Relaxed surfaces of ZrInCuSe3 (Cmcm)

Miller indices refer to the conventional cell with roughly a = 3.8 Å, b = 14.2 Å, c = 10.1 Å. A slab's termination, or an adsorbate's site, needn't be the most stable one. Unless it was free, the lattice is the bulk crystal's, which may come from another functional.

A (010) slab (4 Cu, 4 In, 12 Se and 4 Zr atoms), relaxed in r2SCAN+rVV10:
24
Lattice="3.8197 0 0 0 10.0768 0 0 0 29.2158" pbc="T T F"
In 0 7.558 7.838
Se 1.91 5.539 9.208
Se 1.91 9.576 9.208
Se 0 2.519 10.037
Cu 1.91 7.558 10.497
Zr 0 0.057 11.086
Zr 0 4.981 11.086
Cu 1.91 2.519 11.538
Se 0 7.558 12.028
Se 1.91 0.545 12.934
Se 1.91 4.493 12.934
In 1.91 7.558 14.509
In 0 2.519 14.707
Se 0 5.584 16.282
Se 0 9.531 16.282
Se 1.91 2.519 17.188
Cu 0 7.558 17.678
Zr 1.91 5.096 18.13
Zr 1.91 10.02 18.13
Cu 0 2.519 18.719
Se 1.91 7.558 19.179
Se 0 0.501 20.007
Se 0 4.538 20.007
In 1.91 2.519 21.378

A (010) slab (4 Cu, 4 In, 12 Se and 4 Zr atoms), relaxed in r2SCAN+rVV10 with the first 10 atoms held:
24
Lattice="3.8197 0 0 0 10.0768 0 0 0 27.517" pbc="T T F"
Zr 1.91 0 11.061
Zr 1.91 5.038 11.061
Cu 0 2.519 11.579
Se 1.91 7.558 12.057
Se 0 0.529 12.923
Se 0 4.51 12.923
In 1.91 2.519 14.622
In 0 7.558 14.594
Se 1.91 5.567 16.292
Se 1.91 9.548 16.292
In 1.91 7.558 7.747
In 0 2.519 7.782
Se 0 5.559 9.124
Se 0 9.556 9.124
Se 1.91 2.519 10.002
Cu 0 7.558 10.525
Se 0 2.519 17.054
Cu 1.91 7.558 17.672
Zr 0 5.042 18.219
Zr 0 10.074 18.219
Cu 1.91 2.519 18.573
Se 0 7.558 19.17
Se 1.91 0.592 19.937
Se 1.91 4.446 19.937
